Relaxed structures: Fm-3m TbAs(100) on P42/m PdS(001)

5 cells of TbAs(100) on 2 of PdS(001), with [031] along [110]; the film is strained by −1.0% and −1.0% in the plane and +0.5% along its normal. The learned potential PET-MAD placed the film on the substrate, for up to three pairs of terminations. DFT then relaxed up to 6 Å on each side of the interface, with the rest of the substrate held and the rest of the film rigid, and the same atoms of each slab alone.

The interface (20 As, 56 Pd, 56 S and 20 Tb atoms), relaxed in r2SCAN+rVV10:
152
Lattice="6.4478 6.4478 0 -6.4478 6.4478 0 0 0 46.08" pbc="T T F"
Pd -2.421 5.807 6.674
Pd 3.247 3.256 7.034
Pd -3.042 3.174 7.089
S -0.838 4.191 7.097
S 2.305 5.372 7.264
S -4.455 5.189 7.392
Pd 0.211 6.353 7.425
S 4.331 7.507 7.364
Pd -0.005 0.051 7.492
S -1.879 7.766 7.544
S -1.201 10.928 7.649
S 1.319 1.99 7.651
S 1.331 8.425 7.656
Pd 0.001 3.245 9.089
Pd 3.51 4.945 9.234
Pd 0.03 9.654 9.172
Pd -3.1 4.891 9.269
Pd 3.013 7.947 9.265
Pd -3.446 8.016 9.29
S 1.186 2.03 10.714
S -1.254 4.435 10.662
S 1.229 8.422 10.74
S -1.199 10.885 10.733
Pd -0.014 6.425 10.873
Pd -6.44 6.451 10.897
S 1.987 5.209 11.011
S -1.981 7.683 11.049
S 4.48 7.674 11.046
S -4.461 5.212 11.057
Pd -1.661 3.022 12.536
Pd 1.661 3.426 12.536
Pd -3.224 6.448 12.536
Pd 3.224 6.448 12.536
Pd -1.661 9.47 12.536
Pd 1.661 9.874 12.536
S -4.464 5.201 14.051
S 1.984 5.201 14.051
S -1.984 7.695 14.051
S 4.464 7.695 14.051
Pd 0 0 14.19
Pd 0 6.448 14.19
S 1.247 1.984 14.329
S -1.247 4.464 14.329
S 1.247 8.431 14.329
S -1.247 10.912 14.329
Pd 0 3.224 15.844
Pd -3.022 4.787 15.844
Pd 3.426 4.787 15.844
Pd -3.426 8.108 15.844
Pd 3.022 8.108 15.844
Pd 0 9.672 15.844
S 1.247 1.984 17.359
S -1.247 4.464 17.359
S 1.247 8.431 17.359
S -1.247 10.912 17.359
Pd 0 0 17.498
Pd 0 6.448 17.498
S -4.464 5.201 17.637
S 1.984 5.201 17.637
S -1.984 7.695 17.637
S 4.464 7.695 17.637
Pd -1.661 3.022 19.152
Pd 1.661 3.426 19.152
Pd -3.224 6.448 19.152
Pd 3.224 6.448 19.152
Pd -1.661 9.47 19.152
Pd 1.661 9.874 19.152
S -4.464 5.201 20.667
S 1.984 5.201 20.667
S -1.984 7.695 20.667
S 4.464 7.695 20.667
Pd 0 0 20.806
Pd 0 6.448 20.806
S 1.247 1.984 20.945
S -1.247 4.464 20.945
S 1.247 8.431 20.945
S -1.247 10.912 20.945
Pd 0 3.224 22.46
Pd -3.022 4.787 22.46
Pd 3.426 4.787 22.46
Pd -3.426 8.108 22.46
Pd 3.022 8.108 22.46
Pd 0 9.672 22.46
S 1.255 1.984 23.947
S -1.233 4.469 23.978
S 1.251 8.442 23.995
S -1.243 10.91 23.968
Pd 0.014 6.448 24.096
Pd 0.008 12.883 24.124
S -1.979 7.663 24.236
S -4.459 5.168 24.293
S 2.003 5.238 24.254
S 4.453 7.679 24.252
Pd 1.709 3.443 25.702
Pd -1.549 9.421 25.741
Pd -1.552 2.977 25.765
Pd -3.15 6.376 25.783
Pd 3.233 6.44 25.798
Pd 1.614 9.871 25.851
S -1.781 7.628 27.19
Pd 0.01 12.811 27.173
S 1.389 1.788 27.259
S 4.515 7.679 27.284
S 2.13 5.102 27.386
S -4.448 5.166 27.391
Pd 0.201 6.377 27.465
S -1.314 10.92 27.505
S -1.051 4.285 27.653
S 1.19 8.514 27.81
Pd 3.31 9.52 28.279
Pd -3.308 8.122 28.828
Pd 0.558 3.084 28.931
Tb -0.07 11.222 29.857
Tb 1.297 7.383 30.371
As -5.162 7.479 30.533
As -1.397 8.628 30.538
As 3.891 6.12 30.634
As 2.481 9.991 30.649
Tb -1.414 2.19 30.721
As 0.008 4.786 30.721
Tb -2.579 6.003 30.662
Tb 2.646 3.671 30.87
As -2.596 6.073 33.528
Tb 3.892 6.096 33.535
Tb -5.173 7.361 33.535
As 1.268 7.375 33.477
Tb -1.278 8.669 33.505
As 0.005 11.243 33.48
As -1.303 2.216 33.578
As 2.58 3.509 33.639
Tb -0.004 4.801 33.584
Tb 2.531 9.943 33.554
As -0.014 4.792 36.442
As 3.855 6.082 36.442
As -5.172 7.371 36.442
As -1.303 8.661 36.442
As 2.565 9.95 36.442
Tb -1.304 2.215 36.472
Tb 2.564 3.504 36.472
Tb -2.594 6.083 36.472
Tb 1.275 7.373 36.472
Tb -0.015 11.242 36.472
Tb -0.013 4.791 39.272
Tb 3.856 6.081 39.272
Tb -5.171 7.37 39.272
Tb -1.302 8.66 39.272
Tb 2.567 9.949 39.272
As -1.303 2.214 39.417
As 2.566 3.503 39.417
As -2.592 6.083 39.417
As 1.276 7.372 39.417
As -0.013 11.241 39.417

The slab of P42/m PdS(001) alone (56 Pd and 56 S atoms), relaxed in r2SCAN+rVV10:
112
Lattice="6.4478 6.4478 0 -6.4478 6.4478 0 0 0 35.84" pbc="T T F"
Pd -2.421 5.807 7.111
Pd -3.042 3.174 7.526
Pd 3.247 3.256 7.47
S -0.838 4.191 7.533
S 2.305 5.372 7.7
S -4.455 5.189 7.828
S 4.331 7.507 7.8
Pd -0.005 0.051 7.929
Pd 0.211 6.353 7.862
S -1.879 7.766 7.981
S 1.319 1.99 8.087
S 1.331 8.425 8.092
S -1.201 10.928 8.085
Pd 0.001 3.245 9.526
Pd 0.03 9.654 9.608
Pd -3.1 4.891 9.706
Pd 3.51 4.945 9.67
Pd 3.013 7.947 9.702
Pd -3.446 8.016 9.726
S -1.254 4.435 11.099
S 1.186 2.03 11.151
S 1.229 8.422 11.176
S -1.199 10.885 11.169
Pd -0.014 6.425 11.309
Pd -6.44 6.451 11.333
S 1.987 5.209 11.447
S -4.461 5.212 11.493
S -1.981 7.683 11.486
S 4.48 7.674 11.482
Pd -1.661 3.022 12.973
Pd 1.661 3.426 12.973
Pd -3.224 6.448 12.973
Pd 3.224 6.448 12.973
Pd -1.661 9.47 12.973
Pd 1.661 9.874 12.973
S -4.464 5.201 14.488
S 1.984 5.201 14.488
S -1.984 7.695 14.488
S 4.464 7.695 14.488
Pd 0 0 14.627
Pd 0 6.448 14.627
S 1.247 1.984 14.765
S -1.247 4.464 14.765
S 1.247 8.431 14.765
S -1.247 10.912 14.765
Pd 0 3.224 16.28
Pd -3.022 4.787 16.28
Pd 3.426 4.787 16.28
Pd -3.426 8.108 16.28
Pd 3.022 8.108 16.28
Pd 0 9.672 16.28
S 1.247 1.984 17.796
S -1.247 4.464 17.796
S 1.247 8.431 17.796
S -1.247 10.912 17.796
Pd 0 0 17.934
Pd 0 6.448 17.934
S -4.464 5.201 18.073
S 1.984 5.201 18.073
S -1.984 7.695 18.073
S 4.464 7.695 18.073
Pd -1.661 3.022 19.588
Pd 1.661 3.426 19.588
Pd -3.224 6.448 19.588
Pd 3.224 6.448 19.588
Pd -1.661 9.47 19.588
Pd 1.661 9.874 19.588
S -4.464 5.201 21.103
S 1.984 5.201 21.103
S -1.984 7.695 21.103
S 4.464 7.695 21.103
Pd 0 0 21.242
Pd 0 6.448 21.242
S 1.247 1.984 21.381
S -1.247 4.464 21.381
S 1.247 8.431 21.381
S -1.247 10.912 21.381
Pd 0 3.224 22.896
Pd -3.022 4.787 22.896
Pd 3.426 4.787 22.896
Pd -3.426 8.108 22.896
Pd 3.022 8.108 22.896
Pd 0 9.672 22.896
S 1.234 1.968 24.356
S -1.238 4.474 24.387
S 1.245 8.423 24.418
S -1.236 10.93 24.391
Pd -0.007 0.007 24.54
Pd 0.023 6.427 24.576
S -4.451 5.238 24.698
S -1.969 7.69 24.701
S 4.428 7.656 24.729
S 2.015 5.18 24.804
Pd -1.553 3.038 26.147
Pd 1.584 3.301 26.143
Pd -3.216 6.48 26.245
Pd -1.5 9.471 26.178
Pd 1.497 9.942 26.18
Pd 3.21 6.471 26.344
S -4.505 5.205 27.755
S -1.961 7.785 27.761
S 4.466 7.805 27.776
S -1.345 4.559 27.943
S 1.285 1.985 28.028
Pd 6.394 6.445 27.985
Pd 0.049 6.574 27.969
S 1.111 8.689 28.13
S -1.111 10.807 28.084
Pd 3.242 3.406 28.38
S 2.311 5.656 28.388
Pd 3.177 9.671 28.449
Pd 0.682 4.052 28.644

The strained slab of Fm-3m TbAs(100) alone (20 As and 20 Tb atoms), relaxed in r2SCAN+rVV10:
40
Lattice="6.4478 6.4478 0 -6.4478 6.4478 0 0 0 22.4" pbc="T T F"
As 0.016 4.77 6.786
As 3.885 6.059 6.786
As -5.142 7.349 6.786
As -1.273 8.638 6.786
As 2.595 9.928 6.786
Tb -1.275 2.191 6.937
Tb 2.593 3.481 6.937
Tb -2.565 6.06 6.937
Tb 1.304 7.349 6.937
Tb 0.014 11.218 6.937
Tb 0.016 4.768 9.73
Tb 3.884 6.058 9.73
Tb -5.143 7.347 9.73
Tb -1.274 8.637 9.73
Tb 2.595 9.926 9.73
As -1.275 2.189 9.77
As 2.594 3.479 9.77
As -2.564 6.058 9.77
As 1.304 7.347 9.77
As 0.015 11.216 9.77
As 0.017 4.766 12.638
As 3.885 6.055 12.638
As -5.141 7.345 12.638
As -1.273 8.634 12.638
As 2.596 9.924 12.638
Tb -1.274 2.188 12.669
Tb 2.595 3.478 12.669
Tb -2.563 6.057 12.669
Tb 1.305 7.346 12.669
Tb 0.016 11.215 12.669
Tb 0.018 4.765 15.468
Tb 3.887 6.054 15.468
Tb -5.14 7.344 15.468
Tb -1.272 8.633 15.468
Tb 2.597 9.923 15.468
As -1.272 2.188 15.614
As 2.596 3.477 15.614
As -2.562 6.056 15.614
As 1.307 7.346 15.614
As 0.017 11.214 15.614
